Relaxed structures from a DFT study of interstitial H at the threading screw (c-type) dislocation in GaN (P63mc)

They can include metastable forms and reference structures, such as a clean host or a free molecule. Learned potentials proposed many of the starting structures, and made any amorphous part.

The defect in the dipole's cell (Ga336HN336, net moment 1 μB), relaxed in r2SCAN:
673
Lattice="17.5781 -19.2567 2.5678 20.6375 19.2567 -2.5087 0 0 10.3674" pbc="T T T"
N 16.97 10.528 -1.352
N 15.382 13.292 -1.419
N 23.316 10.562 -1.3
N 24.895 13.333 -1.289
N 20.144 10.547 -1.248
N 18.551 13.305 -1.205
N 21.723 13.323 -1.166
N 20.113 16.084 -0.96
N 23.289 16.096 -0.994
Ga 13.751 8.691 -0.929
Ga 26.522 8.735 -0.871
Ga 15.347 11.445 -0.82
Ga 15.347 5.945 -0.665
Ga 24.93 5.985 -0.659
Ga 16.944 8.697 -0.693
Ga 23.333 8.727 -0.66
Ga 24.925 11.482 -0.726
Ga 20.139 8.713 -0.6
Ga 18.538 11.452 -0.63
Ga 21.732 11.469 -0.599
Ga 16.935 14.199 -0.596
Ga 18.545 5.96 -0.511
Ga 21.738 5.975 -0.507
Ga 20.126 14.212 -0.471
Ga 23.319 14.225 -0.511
Ga 16.957 3.211 -0.329
Ga 20.15 3.223 -0.276
Ga 23.335 3.241 -0.335
Ga 18.511 16.958 -0.262
N 4.241 3.24 -0.249
Ga 21.699 16.967 -0.231
Ga 12.197 0.464 0.02
Ga 15.387 0.469 -0.008
Ga 18.572 0.471 0.005
Ga 21.744 0.482 0.015
Ga 24.889 0.513 -0.007
N 7.49 3.228 0.058
N 32.816 3.312 0.053
N 9.26 0.39 0.234
Ga 2.624 2.289 0.233
Ga 23.386 -2.265 0.377
Ga 5.822 2.287 0.353
Ga 34.422 2.277 0.405
Ga 13.827 -2.278 0.485
N 9.05 5.944 0.497
N 31.226 6.006 0.524
Ga 26.565 -2.243 0.596
N 29.503 3.336 0.744
N 10.619 8.696 0.684
Ga 24.98 -5.022 0.771
N 8.946 -3.138 0.781
N 10.737 3.21 0.804
N 29.652 8.755 0.762
N 7.429 -5.917 0.927
Ga 12.245 -5.014 0.916
Ga 10.633 -2.237 0.941
Ga 9.047 2.384 0.87
Ga 31.243 2.588 0.949
Ga 7.391 5.029 0.87
Ga 32.897 5.101 0.898
N 12.221 5.938 0.964
N 28.028 6.023 0.96
N 13.793 8.688 1.026
N 31.373 -3.169 1.096
Ga 8.985 7.773 1.142
N 26.472 8.757 1.084
N 15.393 11.431 1.133
Ga 10.651 -7.759 1.156
Ga 28.152 -5.011 1.163
N 24.894 11.508 1.229
N 5.81 -3.158 1.317
N 15.373 5.915 1.292
N 24.898 5.964 1.296
N 16.966 8.68 1.261
N 23.312 8.725 1.294
N 18.556 11.456 1.323
Ga 29.74 -7.799 1.425
Ga 9.062 -4.975 1.37
N 13.801 3.134 1.434
N 26.485 3.188 1.365
Ga 10.582 5.02 1.385
Ga 29.671 5.133 1.388
N 18.554 5.929 1.444
N 21.731 5.947 1.448
N 20.14 8.703 1.353
N 21.725 11.481 1.354
N 16.981 14.213 1.355
N 23.306 14.258 1.443
Ga 7.477 -7.761 1.511
N 34.52 -3.179 1.488
Ga 29.744 -2.194 1.504
Ga 12.164 7.78 1.526
N 20.139 14.235 1.482
Ga 31.326 -5.04 1.644
N 16.975 3.163 1.628
N 23.333 3.185 1.622
Ga 28.099 7.847 1.575
Ga 13.758 10.528 1.628
N 7.158 -0.367 1.664
N 28.258 0.39 1.695
N 20.157 3.178 1.68
Ga 26.516 10.586 1.729
N 18.552 16.994 1.69
N 21.712 17.004 1.723
Ga 5.874 -5.024 1.789
N 1.014 -0.406 1.849
N 4.157 -0.387 1.805
N 32.865 -0.374 1.817
Ga 26.522 5.07 1.844
Ga 15.348 7.777 1.829
Ga 15.371 13.247 1.813
Ga 7.394 -2.248 1.891
N 36.056 -0.405 1.905
N 15.416 0.395 1.948
Ga 28.12 2.327 1.884
Ga 13.752 5.024 1.862
Ga 24.927 7.82 1.862
Ga 16.952 10.52 1.878
Ga 23.332 10.564 1.93
Ga 24.925 13.328 1.939
N 29.552 -0.257 2.018
N 12.251 0.289 1.975
N 18.593 0.418 1.961
N 21.779 0.426 1.972
N 24.98 0.419 1.956
Ga 18.546 7.786 1.992
Ga 21.739 7.804 2.004
Ga 20.142 10.542 1.982
Ga 18.547 13.278 2.023
Ga 32.898 -2.297 2.116
Ga 12.23 2.219 2.051
Ga 16.952 5.039 2.093
Ga 23.337 5.062 2.094
Ga 21.733 13.303 2.063
Ga 4.244 -2.276 2.187
N 2.611 2.353 2.189
Ga 20.147 5.05 2.164
Ga 23.319 16.061 2.233
N 15.378 -16.03 2.325
N 18.599 -16.022 2.256
N 17.02 -2.334 2.28
N 20.213 -2.324 2.26
N 23.416 -2.322 2.336
Ga 8.802 0.345 2.309
Ga 15.383 2.288 2.315
Ga 24.94 2.319 2.294
N 5.799 2.381 2.303
Ga 20.127 16.04 2.267
N 13.839 -2.357 2.436
Ga 18.567 2.3 2.396
Ga 21.755 2.309 2.399
N 34.415 2.36 2.367
N 16.998 -13.286 2.514
N 20.208 -13.285 2.514
N 18.617 -5.066 2.486
N 21.814 -5.063 2.529
N 18.609 -10.546 2.612
N 17.016 -7.803 2.636
N 20.214 -7.805 2.617
N 15.422 -5.073 2.589
N 26.65 -2.341 2.575
Ga 2.593 0.463 2.588
Ga 5.711 0.476 2.585
Ga 31.345 0.64 2.576
N 23.421 -13.293 2.69
N 13.809 -13.249 2.677
N 15.412 -10.533 2.697
N 21.814 -10.548 2.683
N 23.414 -7.804 2.749
N 25.011 -5.054 2.727
Ga 17.009 -0.45 2.7
Ga 20.187 -0.444 2.702
Ga 23.376 -0.432 2.729
Ga 26.58 -0.43 2.739
Ga 34.466 0.447 2.668
Ga 37.645 0.454 2.663
Ga 17.002 -16.973 2.807
N 13.817 -7.803 2.807
Ga 13.847 -0.455 2.753
N 8.962 2.271 2.827
N 7.419 5.058 2.824
N 25.014 -10.558 2.91
N 12.204 -10.515 2.933
N 12.234 -5.082 2.868
N 10.679 -2.416 2.901
N 31.192 2.571 2.873
N 32.858 5.125 2.853
N 26.601 -7.808 3.023
Ga 18.62 -3.197 2.978
Ga 21.807 -3.19 3.01
Ga 4.196 3.212 2.977
Ga 15.415 -14.221 3.143
Ga 18.603 -14.221 3.066
Ga 21.789 -14.221 3.148
N 10.61 -7.756 3.113
N 28.202 -5.073 3.119
Ga 15.447 -3.203 3.07
Ga 10.716 -0.53 3.107
N 9.03 7.761 3.1
Ga 17.017 -11.466 3.247
Ga 20.201 -11.466 3.242
Ga 17.032 -5.953 3.208
Ga 20.211 -5.95 3.181
Ga 25.004 -3.17 3.175
Ga 18.616 -8.709 3.26
Ga 21.797 -8.708 3.32
Ga 23.392 -5.945 3.303
N 9.009 -4.981 3.331
Ga 7.373 3.178 3.27
Ga 32.904 3.261 3.323
N 10.627 4.968 3.347
N 29.614 5.105 3.339
Ga 23.382 -11.471 3.399
Ga 13.839 -11.436 3.41
Ga 15.436 -8.704 3.353
N 29.786 -7.809 3.382
Ga 13.856 -5.962 3.392
Ga 12.303 -3.231 3.369
N 29.93 -2.475 3.448
Ga 24.974 -8.718 3.529
N 7.43 -7.74 3.468
N 12.205 7.745 3.484
N 28.06 7.83 3.531
Ga 12.242 -8.684 3.587
Ga 26.558 -5.96 3.586
N 31.418 -5.097 3.594
N 13.794 10.517 3.584
Ga 10.652 -11.428 3.714
Ga 10.656 -5.919 3.737
N 5.842 -4.972 3.747
Ga 28.195 -3.24 3.67
Ga 8.978 5.92 3.721
Ga 31.291 5.981 3.749
N 26.485 10.582 3.684
N 7.427 -2.166 3.85
N 27.971 2.282 3.831
N 13.798 4.982 3.819
N 26.465 5.056 3.801
N 15.38 7.756 3.785
N 24.897 7.81 3.817
N 16.972 10.524 3.831
N 15.386 13.283 3.764
Ga 9.062 -8.672 3.92
Ga 28.151 -8.722 3.854
N 18.558 7.774 3.945
Ga 10.572 8.69 3.912
N 20.146 10.545 3.934
N 23.315 10.565 3.884
N 24.894 13.337 3.895
Ga 29.752 -5.977 4.004
Ga 9.078 -3.156 3.985
N 12.242 2.177 3.996
Ga 10.564 3.135 3.997
Ga 29.621 3.278 3.955
N 16.971 5.009 4.048
N 23.31 5.04 4.047
N 21.73 7.792 3.957
Ga 29.701 8.743 3.99
N 18.557 13.297 3.976
N 21.724 13.323 4.018
N 33.001 -2.281 4.054
N 4.252 -2.228 4.143
Ga 29.756 -0.674 4.076
N 20.145 5.025 4.117
Ga 7.476 -5.917 4.155
N 24.88 2.286 4.247
Ga 12.154 5.926 4.192
Ga 28.094 6.012 4.203
N 20.118 16.08 4.224
N 23.29 16.097 4.19
Ga 31.399 -3.313 4.347
N 15.386 2.247 4.269
Ga 13.751 8.689 4.254
Ga 26.514 8.749 4.316
N 18.563 2.265 4.351
N 21.733 2.275 4.353
Ga 15.349 11.439 4.364
Ga 5.893 -3.169 4.542
N 2.64 0.503 4.54
N 5.844 0.537 4.517
Ga 15.346 5.944 4.519
Ga 24.92 5.994 4.525
Ga 16.944 8.694 4.491
Ga 23.329 8.731 4.524
Ga 24.922 11.487 4.459
N 31.334 0.414 4.573
N 34.506 0.49 4.62
N 37.671 0.494 4.617
Ga 26.506 3.262 4.596
Ga 20.138 8.712 4.584
Ga 18.541 11.448 4.553
Ga 21.731 11.47 4.585
Ga 16.943 14.186 4.583
Ga 34.533 -3.243 4.71
N 13.778 -0.504 4.71
N 16.98 -0.488 4.655
N 20.162 -0.481 4.656
N 23.318 -0.479 4.681
N 26.402 -0.484 4.696
Ga 13.744 3.198 4.657
Ga 18.544 5.959 4.673
Ga 21.735 5.977 4.677
Ga 20.128 14.209 4.712
Ga 23.319 14.226 4.673
N 16.994 -16.913 4.764
Ga 23.328 3.244 4.85
N 18.603 -3.223 4.933
Ga 7.503 -0.4 4.903
Ga 28.016 0.51 4.898
N 4.244 3.24 4.934
Ga 16.956 3.211 4.855
Ga 20.147 3.224 4.909
Ga 18.517 16.949 4.923
N 18.6 -14.173 5.02
N 15.395 -3.225 5.026
N 21.807 -3.223 4.967
Ga 32.905 -0.517 5.01
Ga 4.253 -0.446 5.039
Ga 21.701 16.966 4.952
N 15.401 -14.173 5.099
N 21.797 -14.168 5.101
N 20.213 -5.963 5.135
N 25.014 -3.223 5.135
Ga 1.052 -0.46 5.078
Ga 36.084 -0.478 5.132
N 10.463 -0.401 5.088
N 17.005 -11.438 5.201
N 20.206 -11.438 5.195
N 18.61 -8.7 5.214
N 17.008 -5.96 5.162
Ga 12.197 0.464 5.204
Ga 15.387 0.469 5.176
Ga 18.571 0.471 5.189
Ga 21.742 0.483 5.199
Ga 24.886 0.513 5.175
N 7.491 3.227 5.241
N 15.408 -8.691 5.307
N 21.813 -8.706 5.274
N 13.798 -5.951 5.348
N 23.418 -5.968 5.259
N 12.167 -3.197 5.332
N 32.845 3.237 5.266
N 23.407 -11.454 5.353
N 13.81 -11.417 5.364
N 9.26 0.39 5.419
Ga 2.628 2.288 5.417
Ga 15.407 -16.057 5.543
Ga 18.594 -16.049 5.482
N 12.201 -8.683 5.543
N 25.011 -8.727 5.485
N 26.611 -5.976 5.544
Ga 17.011 -2.28 5.509
Ga 20.198 -2.277 5.488
Ga 5.823 2.286 5.537
N 28.23 -3.208 5.626
Ga 23.384 -2.265 5.56
Ga 34.476 2.254 5.594
Ga 17.012 -13.298 5.743
Ga 20.191 -13.296 5.743
N 10.609 -11.432 5.67
N 10.591 -5.921 5.696
Ga 18.614 -5.03 5.716
Ga 13.827 -2.277 5.669
N 9.05 5.942 5.681
N 31.239 5.978 5.705
Ga 18.608 -10.541 5.842
N 28.197 -8.738 5.811
Ga 20.206 -7.786 5.847
Ga 15.43 -5.03 5.82
Ga 21.799 -5.029 5.758
Ga 26.56 -2.247 5.778
Ga 13.847 -13.269 5.914
Ga 23.373 -13.306 5.916
Ga 15.432 -10.53 5.93
Ga 21.792 -10.545 5.912
N 9.02 -8.679 5.876
Ga 17.023 -7.782 5.868
Ga 31.28 2.261 5.852
N 29.605 3.216 5.898
N 10.618 8.69 5.868
N 29.66 8.741 5.946
Ga 13.837 -7.777 6.038
Ga 23.389 -7.791 5.977
N 29.794 -5.97 5.962
Ga 24.978 -5.025 5.953
N 8.946 -3.136 5.965
N 10.737 3.209 5.988
Ga 24.976 -10.562 6.137
N 7.429 -5.912 6.111
Ga 12.245 -5.012 6.1
Ga 10.633 -2.236 6.125
Ga 9.048 2.384 6.054
Ga 7.39 5.028 6.054
Ga 32.885 5.041 6.084
N 12.222 5.936 6.148
Ga 12.243 -10.522 6.162
Ga 26.563 -7.8 6.249
N 28.073 5.972 6.157
N 13.794 8.684 6.21
Ga 10.651 -7.754 6.341
Ga 28.141 -5.036 6.341
N 31.393 -3.195 6.275
Ga 8.983 7.77 6.326
N 26.488 8.738 6.271
N 15.395 11.421 6.317
N 16.968 8.676 6.445
N 24.9 11.501 6.414
N 5.811 -3.156 6.501
N 15.374 5.912 6.476
N 24.912 5.954 6.481
N 20.144 8.698 6.537
N 23.318 8.72 6.478
N 18.562 11.446 6.506
N 21.729 11.478 6.538
N 16.993 14.184 6.536
Ga 29.74 -7.804 6.609
Ga 9.062 -4.973 6.554
Ga 29.709 -2.289 6.633
N 13.802 3.133 6.618
N 26.517 3.167 6.555
Ga 10.582 5.019 6.569
Ga 29.722 5.032 6.553
N 18.557 5.927 6.628
N 21.737 5.944 6.632
N 23.309 14.256 6.627
Ga 7.476 -7.756 6.695
N 34.54 -3.2 6.663
Ga 12.164 7.778 6.71
N 20.141 14.233 6.666
Ga 31.331 -5.056 6.834
N 7.159 -0.366 6.848
N 16.976 3.162 6.812
N 23.342 3.182 6.807
Ga 28.117 7.815 6.757
Ga 13.758 10.522 6.812
N 28.233 0.349 6.867
N 20.16 3.176 6.865
Ga 26.523 10.574 6.912
N 18.548 16.989 6.878
N 21.712 17.004 6.907
Ga 5.874 -5.022 6.973
N 1.018 -0.407 7.034
N 4.159 -0.386 6.989
N 32.909 -0.425 6.969
Ga 13.753 5.023 7.046
Ga 26.538 5.053 7.027
Ga 15.349 7.774 7.013
Ga 24.935 7.811 7.046
Ga 15.374 13.236 6.996
Ga 7.394 -2.247 7.075
N 36.064 -0.416 7.093
N 15.416 0.394 7.132
N 18.592 0.418 7.145
N 24.978 0.411 7.139
Ga 28.16 2.288 7.059
Ga 16.955 10.515 7.062
Ga 23.336 10.56 7.114
Ga 24.928 13.324 7.123
N 29.505 -0.355 7.166
N 12.251 0.289 7.159
N 21.778 0.425 7.156
Ga 12.23 2.218 7.236
Ga 18.549 7.784 7.176
Ga 21.744 7.801 7.188
Ga 20.147 10.537 7.166
Ga 18.555 13.264 7.209
Ga 21.736 13.301 7.247
Ga 32.922 -2.334 7.278
Ga 16.953 5.038 7.277
Ga 20.15 5.048 7.348
Ga 23.344 5.058 7.278
N 18.607 -16.021 7.438
Ga 4.245 -2.275 7.371
N 20.21 -2.325 7.444
N 2.613 2.353 7.373
Ga 23.319 16.06 7.417
N 15.398 -16.024 7.502
N 17.019 -2.334 7.463
N 23.411 -2.325 7.519
Ga 8.803 0.346 7.494
Ga 15.383 2.287 7.499
Ga 24.951 2.312 7.476
N 5.8 2.382 7.487
Ga 20.128 16.04 7.452
N 13.838 -2.358 7.62
Ga 18.569 2.299 7.58
Ga 21.759 2.308 7.583
N 34.442 2.333 7.554
N 17 -13.285 7.698
N 20.209 -13.285 7.697
N 18.615 -5.068 7.67
N 21.811 -5.064 7.713
Ga 31.337 0.413 7.705
N 18.608 -10.546 7.795
N 17.013 -7.806 7.82
N 20.212 -7.806 7.8
N 15.421 -5.075 7.773
N 26.638 -2.356 7.758
Ga 2.595 0.463 7.772
Ga 5.712 0.476 7.769
Ga 37.648 0.452 7.845
N 13.799 -13.274 7.869
N 23.421 -13.295 7.873
N 15.407 -10.541 7.883
N 21.813 -10.549 7.867
N 23.41 -7.808 7.932
N 25.004 -5.062 7.909
Ga 13.847 -0.456 7.937
Ga 17.008 -0.451 7.884
Ga 20.186 -0.444 7.886
Ga 23.373 -0.434 7.913
Ga 26.571 -0.441 7.928
Ga 34.469 0.427 7.85
N 31.247 2.308 7.896
Ga 17.014 -16.974 7.989
N 13.815 -7.806 7.991
N 8.962 2.272 8.011
N 7.419 5.059 8.008
N 32.844 5.07 8.032
N 25.011 -10.564 8.093
N 12.203 -10.525 8.118
N 12.234 -5.084 8.052
N 10.679 -2.417 8.085
Ga 18.605 -14.221 8.25
N 26.593 -7.827 8.205
Ga 18.618 -3.198 8.162
Ga 21.803 -3.191 8.194
Ga 4.197 3.212 8.161
Ga 15.42 -14.225 8.329
Ga 21.789 -14.223 8.332
N 10.611 -7.761 8.297
N 28.178 -5.126 8.297
Ga 15.446 -3.205 8.254
Ga 10.716 -0.531 8.291
N 9.03 7.761 8.284
Ga 17.017 -11.468 8.432
Ga 20.2 -11.466 8.426
Ga 18.614 -8.71 8.444
Ga 17.03 -5.955 8.392
Ga 20.209 -5.951 8.365
Ga 24.993 -3.178 8.358
Ga 32.855 3.179 8.447
Ga 15.433 -8.71 8.537
Ga 21.795 -8.71 8.504
Ga 23.386 -5.949 8.486
N 9.01 -4.984 8.515
Ga 7.374 3.178 8.454
N 10.627 4.968 8.531
N 29.651 5.013 8.513
Ga 13.833 -11.455 8.594
Ga 23.38 -11.475 8.584
N 29.785 -7.822 8.565
Ga 13.855 -5.965 8.576
Ga 12.303 -3.233 8.553
N 29.876 -2.627 8.554
Ga 24.967 -8.727 8.714
N 7.434 -7.746 8.652
N 12.205 7.746 8.668
N 28.074 7.799 8.712
Ga 12.241 -8.692 8.771
Ga 26.538 -5.986 8.775
N 31.418 -5.122 8.783
N 13.792 10.52 8.768
Ga 10.654 -11.453 8.897
Ga 10.656 -5.923 8.92
N 5.844 -4.974 8.93
Ga 28.144 -3.309 8.858
Ga 8.978 5.921 8.905
Ga 31.293 5.954 8.93
N 26.49 10.571 8.867
Ga 28.148 -8.728 9.038
N 7.427 -2.167 9.034
N 27.999 2.236 9.022
N 13.798 4.983 9.003
N 26.475 5.035 8.981
N 15.38 7.758 8.969
N 24.902 7.801 9
Ga 9.065 -8.683 9.103
Ga 29.597 -0.872 9.147
N 18.558 7.775 9.129
N 21.732 7.792 9.141
Ga 10.573 8.692 9.096
Ga 29.747 -5.991 9.188
Ga 9.078 -3.157 9.169
N 33.022 -2.36 9.222
N 12.242 2.177 9.18
Ga 10.564 3.136 9.181
Ga 29.667 3.186 9.154
N 16.971 5.009 9.231
N 23.315 5.038 9.231
Ga 29.703 8.731 9.172
Ga 7.477 -5.921 9.338
N 4.252 -2.229 9.326
N 20.146 5.025 9.301
N 24.889 2.281 9.426
Ga 12.155 5.927 9.375
Ga 28.113 5.974 9.374
Ga 31.382 -3.329 9.525
N 31.311 -0.101 9.547
N 15.386 2.247 9.453
N 18.565 2.265 9.534
N 21.737 2.275 9.536
Ga 5.893 -3.17 9.726
N 2.636 0.503 9.725
N 5.843 0.537 9.701
N 16.981 -0.488 9.839
N 20.164 -0.481 9.84
N 34.471 0.48 9.809
N 37.663 0.494 9.8
Ga 13.745 3.198 9.84
Ga 26.524 3.245 9.776
N 16.999 -16.916 9.947
Ga 34.547 -3.283 9.896
N 13.778 -0.505 9.893
N 23.322 -0.479 9.865
N 26.41 -0.481 9.889
N 18.603 -3.224 10.117
Ga 7.502 -0.4 10.087
Ga 28.043 0.489 10.1
H 31.048 0.729 10.095
N 18.6 -14.174 10.204
N 15.395 -3.227 10.21
N 21.808 -3.223 10.151
Ga 32.961 -0.629 10.221
Ga 4.251 -0.446 10.223
N 15.401 -14.183 10.285
N 21.797 -14.167 10.285
N 17.007 -5.962 10.346
N 20.213 -5.963 10.319
N 25.018 -3.223 10.32
Ga 1.048 -0.459 10.262
Ga 36.077 -0.474 10.315
N 10.462 -0.402 10.272
N 17.004 -11.441 10.385
N 20.206 -11.438 10.379
N 18.61 -8.702 10.398
N 23.419 -5.967 10.443
N 23.408 -11.452 10.538
N 13.803 -11.437 10.548
N 15.405 -8.698 10.491
N 21.814 -8.706 10.458
N 13.798 -5.955 10.532
N 12.168 -3.199 10.517
Ga 15.409 -16.065 10.734
Ga 18.595 -16.05 10.667
N 12.2 -8.692 10.727
N 25.013 -8.725 10.67
N 26.616 -5.968 10.734
Ga 17.011 -2.28 10.693
Ga 20.199 -2.277 10.672
N 28.247 -3.181 10.822
Ga 17.009 -13.301 10.927
Ga 20.191 -13.296 10.926
N 10.609 -11.456 10.854
N 10.591 -5.925 10.88
Ga 18.614 -5.031 10.9
Ga 21.8 -5.029 10.942
Ga 18.607 -10.542 11.026
N 28.197 -8.736 10.995
Ga 20.205 -7.786 11.031
Ga 15.429 -5.031 11.004
Ga 13.831 -13.297 11.089
Ga 23.374 -13.305 11.1
Ga 15.425 -10.539 11.111
Ga 21.792 -10.544 11.096
N 9.021 -8.689 11.059
Ga 17.021 -7.785 11.051
N 29.791 -5.965 11.145
Ga 13.835 -7.781 11.221
Ga 23.39 -7.789 11.162
Ga 24.977 -10.56 11.322
Ga 12.24 -10.533 11.344
Ga 26.566 -7.793 11.435
